Relaxed point defects in YNbO4 (C2/c)

Each is one defect in a periodic cell, named by the atoms that it adds and removes. Nearby atoms may have rearranged, and its site needn't be the most stable one. Unless it was free, the lattice is the bulk crystal's, which may come from another functional.

Y in place of one O atom (Nb10O39Y11, charge +5), loosely relaxed in r2SCAN:
60
Lattice="7.2411 5.4922 3.7761 7.2411 -5.4922 3.7761 3.2286 5.4922 -7.6013" pbc="T T T"
O 4.087 5.164 -6.489
O 5.677 3.235 -5.06
O 6.08 5.801 -4.814
Y 7.756 4.108 -4.66
Nb 4.177 4.328 -4.718
O 2.72 3.165 -4.491
O 7.482 2.3 -3.26
O 11.145 7.785 -3.202
Nb 6.038 1.142 -3.039
Nb 9.606 6.777 -2.987
Y 9.62 1.431 -2.837
O 8.125 7.966 -2.757
O 4.654 2.374 -2.661
O 7.688 5.253 -2.707
O 11.779 2.326 -2.46
O 9.953 5.795 -1.376
O 9.343 3.162 -1.322
O 6.176 0.389 -1.235
Y 4.654 3.993 -1.155
Y 7.913 -1.365 -1.141
Nb 7.972 4.383 -1.011
O 12.848 5.816 -1.03
Nb 15.224 4.189 -0.88
O 2.506 0.321 -0.801
O 9.647 0.375 -0.798
O 13.527 3.319 -0.758
O 6.574 3.185 -0.611
Y 11.251 3.956 -0.573
O 3.988 2.4 0.63
O 15.197 5.232 0.709
O 8.22 5.287 0.688
O 7.667 -2.939 0.821
O 11.551 -0.315 0.839
O 7.795 -0.241 0.789
O 11.159 2.26 0.785
O 4.562 -0.247 0.86
Y 6.241 1.453 0.858
Y 13.289 1.463 0.94
Y 9.823 6.964 0.897
Nb 2.678 0.961 0.992
Nb 9.713 1.056 1.016
O 11.369 5.221 1.13
O 8.39 2.318 1.259
Nb 7.896 -1.437 2.246
O 9.572 -2.325 2.528
O 13.096 3.206 2.499
O 6.125 3.001 2.555
Y 8.189 4.062 2.779
O 9.49 0.133 2.927
Nb 11.697 4.399 2.863
O 6.471 0.198 3.003
O 13.27 0.39 3.011
O 10.262 3.217 3.169
O 6.654 -2.327 3.295
Y 9.757 -1.441 4.66
Nb 13.496 1.148 4.761
Y 10.031 1.709 4.763
O 11.67 -0.42 4.946
O 12.137 2.361 5.112
O 13.712 0.243 6.446

Y in place of one O atom (Nb10O39Y11, charge -1, atomic moments summing to 1.9 μB), loosely relaxed in r2SCAN:
60
Lattice="7.2411 5.4922 3.7761 7.2411 -5.4922 3.7761 3.2286 5.4922 -7.6013" pbc="T T T"
O 4.037 5.112 -6.53
O 5.669 3.22 -5.133
Nb 4.2 4.359 -4.758
O 6.077 5.802 -4.84
Y 7.755 4.101 -4.75
O 2.78 3.154 -4.477
O 7.441 2.3 -3.297
O 11.148 7.701 -3.239
Nb 6.075 1.057 -3.026
Nb 9.658 6.646 -2.916
Y 9.587 1.422 -2.836
O 7.752 5.189 -2.765
O 4.68 2.332 -2.632
O 8.167 7.847 -2.61
O 11.644 2.28 -2.442
O 9.243 3.139 -1.326
O 6.167 0.368 -1.152
Y 4.58 4.014 -1.16
O 9.804 5.82 -1.13
O 13.017 5.753 -1.056
Y 7.928 -1.41 -0.991
Nb 7.92 4.431 -0.989
O 2.503 0.333 -0.861
Nb 15.171 4.3 -0.939
O 6.147 5.867 -0.864
O 9.67 0.307 -0.838
O 13.47 3.221 -0.653
Y 11.205 3.95 -0.721
O 6.553 3.189 -0.621
O 4.151 2.346 0.564
O 11.13 2.274 0.695
O 4.572 -0.302 0.814
O 11.615 -0.308 0.784
O 8.132 5.206 0.794
O 15.083 5.23 0.813
Y 6.252 1.457 0.871
Y 13.311 1.504 0.869
O 7.948 -0.229 0.953
Nb 2.678 1.032 0.95
Nb 9.695 1.024 1.036
Y 9.769 7.023 0.975
O 11.42 5.215 1.066
O 8.387 2.337 1.307
O 9.564 -2.244 2.524
O 6.095 3.106 2.454
O 13.068 3.212 2.459
Nb 7.84 -1.1 2.801
Y 8.127 4.069 2.802
Nb 11.673 4.41 2.824
O 9.895 0.289 2.866
O 6.207 0.352 2.889
O 10.224 3.243 3.174
O 6.547 -2.362 3.276
O 14.899 2.363 4.379
Nb 13.498 1.132 4.739
Y 10.071 1.637 4.707
Y 9.876 -1.519 4.759
O 11.776 -0.274 4.796
O 12.12 2.394 5.052
O 13.72 0.321 6.509

Y in place of one O atom (Nb10O39Y11, charge -3), loosely relaxed in r2SCAN:
60
Lattice="7.2411 5.4922 3.7761 7.2411 -5.4922 3.7761 3.2286 5.4922 -7.6013" pbc="T T T"
O 4.022 5.106 -6.533
O 5.67 3.201 -5.148
Y 7.756 4.11 -4.764
Nb 4.215 4.352 -4.767
O 6.07 5.795 -4.843
O 2.793 3.135 -4.488
O 7.426 2.296 -3.314
O 11.189 7.723 -3.295
Nb 6.073 1.033 -3.035
Nb 9.728 6.627 -2.899
Y 9.579 1.432 -2.824
O 7.754 5.18 -2.773
O 4.674 2.33 -2.625
O 8.17 7.84 -2.599
O 11.597 2.266 -2.376
O 9.213 3.121 -1.323
Y 4.57 4.006 -1.151
O 6.151 0.358 -1.147
O 13.012 5.709 -1.06
O 9.78 5.791 -1.092
Y 7.931 -1.434 -0.979
Nb 7.919 4.461 -0.983
O 2.507 0.338 -0.865
Nb 15.187 4.326 -0.94
O 6.151 5.85 -0.882
O 9.668 0.278 -0.85
Y 11.183 3.94 -0.742
O 6.561 3.193 -0.623
O 13.502 3.185 -0.643
O 4.21 2.315 0.49
O 11.136 2.266 0.677
O 4.578 -0.31 0.808
O 11.621 -0.322 0.773
O 8.106 5.22 0.822
O 15.06 5.247 0.84
Nb 2.679 1.071 0.95
Y 6.26 1.464 0.857
Y 13.344 1.501 0.862
O 7.95 -0.212 0.963
Nb 9.696 1.015 1.021
Y 9.742 7.046 0.998
O 11.418 5.21 1.056
O 8.402 2.351 1.299
O 6.108 3.148 2.398
O 9.518 -2.233 2.54
O 13.058 3.211 2.451
O 9.957 0.308 2.826
Y 8.134 4.073 2.81
Nb 11.666 4.416 2.82
Nb 7.79 -0.979 2.9
O 6.128 0.414 2.86
O 10.233 3.237 3.181
O 6.552 -2.314 3.327
O 14.882 2.35 4.338
Y 10.092 1.585 4.699
Y 9.925 -1.6 4.778
O 11.763 -0.228 4.78
Nb 13.479 1.103 4.751
O 12.12 2.41 5.083
O 13.73 0.338 6.55

Y in place of one O atom (Nb10O39Y11, charge +2, atomic moments summing to 0.9 μB), loosely relaxed in r2SCAN:
60
Lattice="7.2411 5.4922 3.7761 7.2411 -5.4922 3.7761 3.2286 5.4922 -7.6013" pbc="T T T"
O 4.056 5.116 -6.525
O 5.66 3.227 -5.098
O 6.096 5.82 -4.849
Y 7.716 4.092 -4.706
Nb 4.171 4.349 -4.748
O 2.744 3.154 -4.479
O 7.43 2.292 -3.255
O 11.133 7.695 -3.213
Nb 6.027 1.099 -3.032
Nb 9.594 6.701 -2.932
Y 9.587 1.408 -2.84
O 7.724 5.231 -2.743
O 8.153 7.914 -2.678
O 4.662 2.353 -2.634
O 11.708 2.276 -2.464
O 9.275 3.156 -1.338
O 6.189 0.389 -1.198
Y 4.609 4.048 -1.155
O 9.859 5.819 -1.232
O 12.912 5.794 -1.06
Y 7.933 -1.367 -1.049
Nb 7.934 4.411 -0.991
Nb 15.175 4.226 -0.926
O 2.508 0.335 -0.832
O 9.686 0.334 -0.824
O 6.118 5.906 -0.807
O 13.483 3.269 -0.716
Y 11.225 3.948 -0.671
O 6.55 3.204 -0.588
O 4.062 2.387 0.618
O 11.152 2.286 0.73
O 15.127 5.203 0.742
O 4.595 -0.278 0.83
O 11.63 -0.302 0.787
O 8.183 5.245 0.753
O 7.687 -3 0.855
O 7.911 -0.214 0.871
Y 6.266 1.446 0.875
Y 13.289 1.491 0.892
Y 9.8 6.991 0.95
Nb 2.683 1.025 0.956
Nb 9.714 1.048 1.047
O 11.405 5.21 1.093
O 8.39 2.337 1.297
O 9.601 -2.267 2.524
Nb 7.81 -1.377 2.477
O 6.095 3.031 2.531
O 13.106 3.211 2.491
Y 8.149 4.07 2.789
Nb 11.697 4.396 2.844
O 9.873 0.287 2.868
O 6.405 0.213 2.979
O 6.475 -2.414 3.25
O 10.235 3.255 3.175
Y 9.766 -1.44 4.645
Y 10.056 1.686 4.722
Nb 13.516 1.159 4.761
O 11.744 -0.37 4.881
O 12.117 2.372 5.043
O 13.691 0.266 6.476

Y in place of one O atom (Nb10O39Y11, charge +4, atomic moments summing to 0.9 μB), loosely relaxed in r2SCAN:
60
Lattice="7.2411 5.4922 3.7761 7.2411 -5.4922 3.7761 3.2286 5.4922 -7.6013" pbc="T T T"
O 4.088 5.165 -6.511
O 5.67 3.245 -5.077
O 6.092 5.82 -4.832
Y 7.736 4.099 -4.669
Nb 4.167 4.34 -4.736
O 2.734 3.149 -4.503
O 7.453 2.281 -3.259
O 11.142 7.756 -3.211
Nb 6.022 1.118 -3.036
Nb 9.597 6.761 -2.957
Y 9.601 1.415 -2.843
O 4.659 2.363 -2.653
O 7.686 5.233 -2.708
O 8.125 7.941 -2.712
O 11.759 2.327 -2.48
O 9.322 3.147 -1.32
O 9.935 5.786 -1.34
O 6.188 0.387 -1.219
Y 4.63 4.02 -1.168
Y 7.928 -1.362 -1.089
Nb 7.957 4.375 -0.998
O 12.847 5.807 -1.046
Nb 15.194 4.197 -0.907
O 2.512 0.338 -0.809
O 9.677 0.347 -0.815
O 13.514 3.303 -0.753
O 6.552 3.187 -0.599
Y 11.243 3.942 -0.591
O 3.991 2.411 0.64
O 15.18 5.202 0.714
O 8.223 5.258 0.707
O 7.692 -2.989 0.842
O 11.598 -0.311 0.805
O 7.86 -0.213 0.831
O 11.162 2.267 0.772
O 4.574 -0.241 0.856
Y 6.266 1.442 0.872
Y 13.289 1.467 0.938
Y 9.816 6.975 0.915
Nb 2.684 0.991 0.981
Nb 9.705 1.054 1.033
O 11.385 5.211 1.123
O 8.391 2.339 1.277
Nb 7.842 -1.434 2.349
O 9.609 -2.288 2.498
O 13.106 3.207 2.506
O 6.101 3.005 2.563
Y 8.176 4.071 2.782
O 9.719 0.243 2.887
Nb 11.707 4.399 2.865
O 6.447 0.199 3.023
O 13.297 0.391 3.008
O 10.252 3.253 3.179
O 6.532 -2.393 3.261
Y 9.71 -1.419 4.6
Y 10.045 1.713 4.746
Nb 13.507 1.164 4.763
O 11.664 -0.409 4.933
O 12.126 2.371 5.07
O 13.697 0.238 6.448

Y in place of one O atom (Nb10O39Y11, charge -2, atomic moments summing to 1 μB), loosely relaxed in r2SCAN:
60
Lattice="7.2411 5.4922 3.7761 7.2411 -5.4922 3.7761 3.2286 5.4922 -7.6013" pbc="T T T"
O 4.013 5.114 -6.534
O 5.671 3.217 -5.148
Y 7.749 4.107 -4.758
Nb 4.209 4.361 -4.769
O 6.072 5.81 -4.847
O 2.79 3.154 -4.482
O 7.42 2.293 -3.31
O 11.171 7.692 -3.242
Nb 6.063 1.037 -3.028
Nb 9.673 6.648 -2.915
Y 9.57 1.428 -2.835
O 7.762 5.202 -2.78
O 4.68 2.328 -2.628
O 8.171 7.847 -2.599
O 11.593 2.284 -2.404
O 9.213 3.131 -1.344
O 6.172 0.369 -1.149
Y 4.583 4.005 -1.142
O 12.991 5.735 -1.055
O 9.799 5.819 -1.123
Y 7.925 -1.417 -0.99
Nb 15.179 4.301 -0.957
Nb 7.92 4.46 -0.986
O 2.513 0.34 -0.851
O 6.135 5.859 -0.877
O 9.661 0.304 -0.842
Y 11.176 3.939 -0.729
O 6.566 3.197 -0.595
O 13.48 3.193 -0.65
O 4.206 2.344 0.532
O 11.131 2.266 0.695
O 4.593 -0.294 0.817
O 11.614 -0.317 0.781
O 8.125 5.227 0.817
O 15.057 5.227 0.812
Y 6.264 1.464 0.867
Y 13.319 1.502 0.864
O 7.963 -0.234 0.959
Nb 9.704 1.013 1.03
Nb 2.676 1.092 0.953
Y 9.757 7.027 0.984
O 11.416 5.212 1.068
O 8.405 2.334 1.312
O 13.059 3.221 2.448
O 9.542 -2.273 2.528
O 6.117 3.105 2.454
Nb 7.832 -1.086 2.826
Y 8.136 4.073 2.808
Nb 11.664 4.417 2.834
O 9.908 0.277 2.85
O 6.209 0.36 2.884
O 10.227 3.238 3.186
O 6.535 -2.354 3.283
O 14.895 2.361 4.345
Nb 13.496 1.116 4.739
Y 10.106 1.606 4.707
Y 9.902 -1.554 4.764
O 11.767 -0.224 4.791
O 12.133 2.418 5.057
O 13.709 0.324 6.523

Y in place of one Nb atom (Nb9O40Y11, charge -1, atomic moments summing to 0.8 μB), loosely relaxed in r2SCAN:
60
Lattice="7.2411 5.4922 3.7761 7.2411 -5.4922 3.7761 3.2286 5.4922 -7.6013" pbc="T T T"
O 4.068 5.195 -6.491
O 5.722 3.176 -5.064
O 6.159 5.865 -4.925
Y 7.837 4.11 -4.775
Nb 4.214 4.26 -4.802
O 2.76 3.076 -4.542
O 7.529 2.352 -3.213
O 11.304 8.011 -3.166
O 11.568 5.176 -3.042
Nb 6.081 1.213 -2.889
Y 9.625 1.409 -2.879
Y 9.625 6.731 -2.878
O 7.681 5.176 -2.716
O 4.615 2.343 -2.551
O 7.948 8.01 -2.591
O 11.72 2.352 -2.545
O 9.348 3.109 -1.324
O 6.288 0.365 -1.141
Y 7.892 -1.408 -0.994
Y 4.391 4.06 -0.966
Y 11.414 4.109 -0.984
Nb 7.973 4.346 -0.991
Nb 15.039 4.256 -0.954
O 9.742 5.69 -0.981
O 9.584 0.302 -0.863
O 2.495 0.366 -0.791
O 13.09 5.865 -0.832
O 13.528 3.176 -0.698
O 6.502 3.19 -0.631
O 11.199 2.308 0.541
O 4.166 2.344 0.621
O 11.635 -0.395 0.704
O 15.182 5.195 0.733
O 4.584 -0.32 0.771
O 8.023 5.15 0.804
Nb 9.768 1.137 0.897
Y 6.265 1.392 0.922
Y 13.271 1.432 0.917
Y 9.758 6.885 0.922
O 8 -0.342 1.04
Nb 2.7 1.214 0.956
O 11.438 5.172 1.073
O 8.351 2.316 1.269
O 9.522 -2.302 2.474
O 13.033 3.168 2.517
O 6.026 3.075 2.609
O 10.049 0.36 2.654
Nb 8.05 -1.147 2.833
O 6.279 0.198 2.825
Y 8.132 4.086 2.836
Nb 11.633 4.351 2.81
O 13.215 0.361 2.968
O 10.232 3.168 3.102
O 6.676 -2.385 3.166
O 14.912 2.316 4.352
Nb 13.496 1.137 4.725
Y 9.995 1.429 4.705
O 11.629 -0.396 4.918
O 12.064 2.307 5.081
O 13.682 0.301 6.484

Nb in place of one O atom (Nb11O39Y10, charge +1), loosely relaxed in r2SCAN:
60
Lattice="7.2411 5.4922 3.7761 7.2411 -5.4922 3.7761 3.2286 5.4922 -7.6013" pbc="T T T"
O 4.007 5.145 -6.547
O 5.662 3.24 -5.126
O 6.097 5.884 -4.89
Nb 4.191 4.366 -4.795
Y 7.724 4.105 -4.749
O 2.773 3.163 -4.499
O 7.475 2.331 -3.224
O 11.106 7.731 -3.221
Nb 6.065 1.158 -2.897
Y 9.595 1.439 -2.855
Nb 9.589 6.719 -2.896
O 7.714 5.229 -2.734
O 8.118 7.927 -2.703
O 4.637 2.356 -2.609
O 11.638 2.316 -2.49
O 9.308 3.186 -1.318
O 9.811 5.862 -1.164
O 6.274 0.34 -1.129
Y 4.602 4.032 -1.145
Y 7.936 -1.383 -0.96
Nb 7.947 4.405 -0.986
O 13.5 3.273 -0.908
Nb 15.159 4.28 -0.916
O 2.504 0.309 -0.831
O 9.647 0.358 -0.824
Y 11.277 4.057 -0.77
O 6.043 5.855 -0.805
O 13.005 5.866 -0.843
O 6.583 3.167 -0.633
O 4.247 2.344 0.499
O 11.168 2.296 0.657
O 4.6 -0.314 0.809
O 11.637 -0.307 0.756
O 8.152 5.201 0.775
O 15.188 5.176 0.77
Nb 2.718 1.136 0.907
Y 6.307 1.426 0.888
Y 13.276 1.471 0.883
O 8.018 -0.269 1.018
Nb 9.756 1.037 1.028
Y 9.781 6.968 0.959
O 11.414 5.192 1.131
O 8.407 2.308 1.323
O 6.081 3.121 2.517
O 13.091 3.183 2.468
O 9.504 -2.371 2.568
Nb 7.872 -1.138 2.846
O 9.97 0.19 2.847
Y 8.166 4.069 2.798
Nb 11.652 4.33 2.855
O 6.263 0.33 2.962
O 6.523 -2.372 3.218
O 10.219 3.166 3.19
O 14.924 2.374 4.393
Nb 9.819 -1.686 4.527
Nb 13.506 1.208 4.711
Y 9.98 1.513 4.775
O 11.538 -0.392 4.931
O 12.058 2.344 5.034
O 13.619 0.298 6.436

Nb in place of one O atom (Nb11O39Y10, charge +3), loosely relaxed in r2SCAN:
60
Lattice="7.2411 5.4922 3.7761 7.2411 -5.4922 3.7761 3.2286 5.4922 -7.6013" pbc="T T T"
O 4.007 5.166 -6.53
O 5.66 3.256 -5.11
O 6.049 5.882 -4.887
Nb 4.178 4.365 -4.778
Y 7.717 4.131 -4.712
O 2.747 3.163 -4.494
O 7.41 2.25 -3.323
O 11.151 7.746 -3.192
Nb 6.006 1.066 -3.042
Nb 9.585 6.789 -2.93
Y 9.543 1.422 -2.85
O 7.657 5.248 -2.742
O 8.102 7.963 -2.728
O 4.668 2.331 -2.627
O 11.615 2.353 -2.494
O 9.247 3.174 -1.354
O 9.857 5.827 -1.286
O 6.242 0.392 -1.208
Y 4.611 4.027 -1.11
O 12.845 5.748 -1.101
Y 7.921 -1.368 -1.046
Nb 15.188 4.202 -0.964
Nb 7.931 4.438 -0.996
O 13.491 3.238 -0.894
O 2.56 0.334 -0.798
O 9.62 0.368 -0.812
Y 11.227 3.945 -0.729
O 6.577 3.213 -0.567
O 4.16 2.432 0.626
O 11.141 2.253 0.707
O 15.107 5.16 0.686
O 4.646 -0.258 0.845
O 11.583 -0.323 0.803
O 8.214 5.264 0.752
O 7.736 -2.971 0.89
O 7.93 -0.276 0.934
Nb 2.661 1.171 0.948
Y 6.31 1.434 0.88
Y 13.263 1.471 0.908
Y 9.833 6.945 0.931
Nb 9.732 1.008 1.043
O 11.424 5.179 1.092
O 8.42 2.292 1.332
Nb 7.916 -1.411 2.535
O 13.102 3.206 2.505
O 6.133 3.036 2.562
O 9.605 -2.417 2.677
Y 8.198 4.085 2.799
Nb 11.692 4.403 2.875
O 9.76 0.124 2.953
O 13.337 0.43 3.009
O 6.463 0.222 3.069
O 10.263 3.217 3.173
O 6.5 -2.37 3.25
Nb 9.854 -1.544 4.622
Y 10.061 1.64 4.741
Nb 13.543 1.218 4.765
O 11.658 -0.367 4.904
O 12.123 2.38 5.059
O 13.66 0.259 6.442

Nb in place of one O atom (Nb11O39Y10, charge +5, atomic moments summing to 1.8 μB), loosely relaxed in r2SCAN:
60
Lattice="7.2411 5.4922 3.7761 7.2411 -5.4922 3.7761 3.2286 5.4922 -7.6013" pbc="T T T"
O 4.061 5.185 -6.509
O 5.651 3.26 -5.067
O 6.043 5.833 -4.829
Y 7.728 4.108 -4.667
Nb 4.166 4.35 -4.737
O 2.721 3.176 -4.501
O 7.456 2.305 -3.242
O 11.119 7.789 -3.201
Nb 6.04 1.121 -2.991
Nb 9.575 6.806 -2.962
Y 9.579 1.442 -2.855
O 8.083 8.016 -2.823
O 7.666 5.27 -2.706
O 4.659 2.356 -2.627
O 11.766 2.355 -2.57
O 9.348 3.199 -1.358
O 9.893 5.858 -1.321
O 6.206 0.359 -1.178
Y 4.706 4.002 -1.15
Y 7.904 -1.362 -1.068
O 13.507 3.326 -0.978
Nb 7.986 4.411 -0.994
O 12.87 5.852 -0.985
Nb 15.222 4.209 -0.885
O 2.525 0.28 -0.809
O 9.639 0.405 -0.799
Y 11.294 4.017 -0.714
O 6.617 3.182 -0.574
O 4.017 2.376 0.588
O 11.164 2.281 0.691
O 15.171 5.211 0.733
O 8.228 5.277 0.726
O 11.543 -0.308 0.847
O 7.728 -2.937 0.879
O 4.553 -0.263 0.86
O 7.896 -0.266 0.9
Y 6.29 1.415 0.878
Y 9.843 6.946 0.903
Nb 2.66 0.966 0.968
Nb 9.758 1.057 1.01
Y 13.271 1.465 0.951
O 11.407 5.179 1.118
O 8.412 2.284 1.306
Nb 7.913 -1.408 2.445
O 6.112 3.024 2.52
O 13.106 3.175 2.522
O 9.605 -2.384 2.617
Y 8.187 4.057 2.768
Nb 11.685 4.364 2.864
O 13.301 0.409 3.036
O 9.6 0.072 3.07
O 6.467 0.198 3.058
O 6.541 -2.388 3.218
O 10.258 3.172 3.151
Nb 9.859 -1.548 4.531
Nb 13.537 1.235 4.761
Y 10.008 1.661 4.783
O 11.563 -0.455 4.914
O 12.098 2.352 5.076
O 13.627 0.235 6.417

Nb in place of one O atom (Nb11O39Y10, charge +7), loosely relaxed in r2SCAN:
60
Lattice="7.2411 5.4922 3.7761 7.2411 -5.4922 3.7761 3.2286 5.4922 -7.6013" pbc="T T T"
O 4.144 5.041 -6.544
O 5.618 3.197 -5.065
O 6.054 5.728 -4.78
Y 7.712 4.021 -4.673
Nb 4.175 4.356 -4.672
O 2.764 3.189 -4.459
O 11.04 7.751 -3.292
O 7.595 2.39 -3.077
Y 9.643 1.41 -3.02
Nb 9.545 6.724 -2.947
Nb 6.126 1.248 -2.822
O 11.852 2.15 -2.652
O 7.774 5.194 -2.674
O 8.138 7.935 -2.711
O 4.694 2.494 -2.646
Y 4.754 4.183 -1.25
O 9.889 5.888 -1.229
O 6.279 0.333 -1.128
Y 7.973 -1.345 -1.03
O 9.685 0.379 -1.036
O 9.505 3.039 -1.043
O 13.537 3.329 -1.03
Nb 15.186 4.458 -0.967
O 2.424 0.19 -0.922
Nb 8.018 4.367 -0.947
O 6.123 5.921 -0.804
O 13.222 5.903 -0.793
Y 11.414 4.329 -0.749
O 6.604 3.192 -0.599
O 3.999 2.131 0.416
Nb 9.843 1.557 0.453
O 11.391 2.642 0.723
O 8.185 5.306 0.696
O 4.469 -0.44 0.772
O 11.357 -0.018 0.837
O 15.281 5.206 0.752
O 7.804 -2.854 0.906
O 8.012 -0.187 0.938
Nb 2.703 0.581 0.905
Y 6.253 1.401 0.883
Y 13.345 1.507 0.907
Y 9.859 7.014 0.931
O 11.489 5.31 1.15
O 8.37 2.285 1.301
O 5.931 3.137 2.434
Nb 7.852 -1.201 2.507
O 9.718 -1.967 2.565
O 13.193 3.088 2.672
Y 8.091 4.001 2.729
Nb 11.662 4.18 2.736
O 6.311 0.225 2.93
O 6.563 -2.394 3.105
O 10.215 3.062 3.119
O 8.537 -0.536 4.372
Nb 9.937 -1.966 4.582
Nb 13.571 1.403 4.63
O 11.342 -0.542 4.68
Y 9.878 1.555 4.83
O 12.003 2.266 5.056
O 13.543 0.31 6.277

Nb in place of one O atom (Nb11O39Y10, charge -1), loosely relaxed in r2SCAN:
60
Lattice="7.2411 5.4922 3.7761 7.2411 -5.4922 3.7761 3.2286 5.4922 -7.6013" pbc="T T T"
O 4.028 5.11 -6.549
O 5.682 3.183 -5.141
O 6.112 5.797 -4.876
Y 7.782 4.091 -4.76
Nb 4.228 4.32 -4.795
O 2.786 3.152 -4.468
O 7.457 2.3 -3.285
O 11.148 7.724 -3.247
Nb 6.072 1.083 -2.967
Y 9.57 1.424 -2.872
Nb 9.655 6.678 -2.889
O 7.735 5.171 -2.756
O 4.663 2.329 -2.614
O 8.126 7.819 -2.535
O 11.604 2.26 -2.415
O 9.249 3.137 -1.308
Y 4.514 4.08 -1.15
O 6.213 0.363 -1.138
O 9.798 5.832 -1.1
Y 7.926 -1.391 -0.967
Nb 15.134 4.335 -1.02
Nb 7.909 4.412 -0.989
O 13.035 5.758 -0.968
O 2.48 0.342 -0.866
O 9.623 0.31 -0.884
O 6.113 5.878 -0.867
Y 11.222 4.023 -0.79
O 6.517 3.207 -0.652
O 13.509 3.164 -0.683
O 4.226 2.276 0.541
O 11.159 2.32 0.644
O 11.637 -0.313 0.717
O 4.587 -0.343 0.8
O 8.105 5.212 0.788
O 15.072 5.202 0.783
Nb 2.673 1.076 0.942
Nb 9.698 1.109 0.926
Y 6.284 1.431 0.887
Y 13.309 1.482 0.859
O 7.989 -0.258 1.04
Y 9.774 7.006 0.983
O 11.426 5.205 1.081
O 8.354 2.383 1.247
O 6.053 3.121 2.479
O 13.062 3.187 2.497
O 9.59 -2.236 2.717
O 9.998 0.421 2.684
Y 8.119 4.072 2.793
Nb 11.644 4.361 2.829
O 6.218 0.383 2.912
Nb 7.951 -0.972 3.028
O 10.2 3.221 3.18
O 6.634 -2.277 3.312
O 14.925 2.371 4.418
O 11.635 -0.32 4.721
Nb 13.511 1.179 4.688
Y 10.023 1.478 4.684
Nb 9.968 -1.798 4.861
O 12.091 2.347 5.067
O 13.637 0.332 6.456

Nb in place of one O atom (Nb11O39Y10, charge -3), loosely relaxed in r2SCAN:
60
Lattice="7.2411 5.4922 3.7761 7.2411 -5.4922 3.7761 3.2286 5.4922 -7.6013" pbc="T T T"
O 4.094 5.161 -6.535
O 5.723 3.112 -5.024
Y 7.806 3.938 -4.975
O 6.095 5.792 -4.972
Nb 4.225 4.253 -4.818
O 2.756 3.09 -4.589
O 7.588 2.358 -3.151
O 4.356 5.052 -3.085
O 11.29 7.904 -3.138
Nb 6.118 1.23 -2.879
Y 9.63 1.314 -2.942
O 11.569 5.153 -2.888
Nb 9.603 7.041 -2.91
Nb 9.589 4.433 -2.786
O 7.639 5.194 -2.822
O 4.642 2.354 -2.565
O 11.663 2.347 -2.512
O 7.958 7.91 -2.524
O 9.692 5.934 -1.184
O 6.254 0.406 -1.144
Y 7.869 -1.398 -1.001
Y 4.362 4.014 -0.954
Nb 15.059 4.256 -0.953
O 9.619 0.244 -0.933
O 2.576 0.351 -0.75
Y 11.543 4.033 -0.783
Nb 7.624 4.609 -0.846
O 13.167 5.813 -0.791
O 13.567 3.102 -0.706
O 6.431 3.172 -0.471
O 11.133 2.254 0.502
O 4.168 2.299 0.664
O 4.688 -0.346 0.782
O 15.144 5.172 0.77
O 7.777 -0.294 0.941
Nb 9.638 1.015 0.909
Y 13.21 1.386 0.872
Y 9.786 6.921 0.902
Nb 2.657 1.235 0.97
Y 6.276 1.412 0.97
O 8.289 5.202 0.979
O 11.403 5.218 1.084
O 8.328 2.303 1.415
O 13.016 3.225 2.381
O 9.56 -2.421 2.466
Nb 8.286 -1.015 2.77
O 10.054 0.276 2.754
O 13.023 0.347 2.842
O 6.031 2.998 2.76
Nb 11.623 4.367 2.825
Y 8.157 4.041 2.864
O 6.312 0.328 3.031
O 6.64 -2.397 3.149
O 10.242 3.181 3.19
O 14.955 2.35 4.262
Nb 13.71 1.008 4.657
Y 10.053 1.362 4.734
O 11.572 -0.512 4.911
O 12.081 2.185 5.021
O 13.602 0.161 6.495

Nb in place of one O atom (Nb11O39Y10, charge +2, atomic moments summing to 0.8 μB), loosely relaxed in r2SCAN:
60
Lattice="7.2411 5.4922 3.7761 7.2411 -5.4922 3.7761 3.2286 5.4922 -7.6013" pbc="T T T"
O 4.001 5.148 -6.533
O 5.655 3.188 -5.129
O 6.062 5.819 -4.886
Nb 4.195 4.327 -4.793
Y 7.701 4.102 -4.729
O 2.747 3.156 -4.462
O 7.403 2.254 -3.325
O 11.152 7.731 -3.187
Nb 6.021 1.038 -3.04
Y 9.528 1.412 -2.858
Nb 9.597 6.76 -2.9
O 7.71 5.234 -2.758
O 4.672 2.315 -2.615
O 8.138 7.917 -2.638
O 11.571 2.335 -2.458
O 9.227 3.157 -1.335
O 6.221 0.408 -1.193
O 9.871 5.82 -1.238
Y 7.921 -1.364 -1.053
Y 4.569 4.07 -1.13
O 12.92 5.648 -1.122
Nb 15.169 4.254 -1.031
Nb 7.914 4.438 -0.992
O 9.59 0.338 -0.843
O 2.545 0.372 -0.803
O 13.5 3.124 -0.786
O 6.148 5.947 -0.808
Y 11.217 3.935 -0.728
O 6.541 3.238 -0.593
O 4.192 2.407 0.64
O 11.615 -0.325 0.749
O 11.164 2.275 0.717
O 15.043 5.171 0.698
O 4.646 -0.269 0.846
O 8.196 5.264 0.76
O 7.743 -2.972 0.936
O 7.889 -0.291 0.944
Y 6.285 1.455 0.891
Y 13.291 1.477 0.874
Nb 9.722 1.07 0.978
Nb 2.652 1.175 0.975
Y 9.832 6.957 0.957
O 11.427 5.185 1.088
O 8.387 2.333 1.281
O 6.117 3.052 2.542
O 13.095 3.215 2.517
Nb 7.927 -1.35 2.581
O 9.62 -2.329 2.773
O 9.833 0.249 2.766
Y 8.165 4.085 2.803
Nb 11.684 4.407 2.879
O 6.474 0.24 3.056
O 10.238 3.243 3.178
O 6.516 -2.342 3.259
Nb 13.532 1.223 4.743
Y 10.063 1.575 4.674
Nb 9.908 -1.624 4.84
O 11.684 -0.3 4.776
O 12.112 2.39 5.043
O 13.64 0.288 6.438
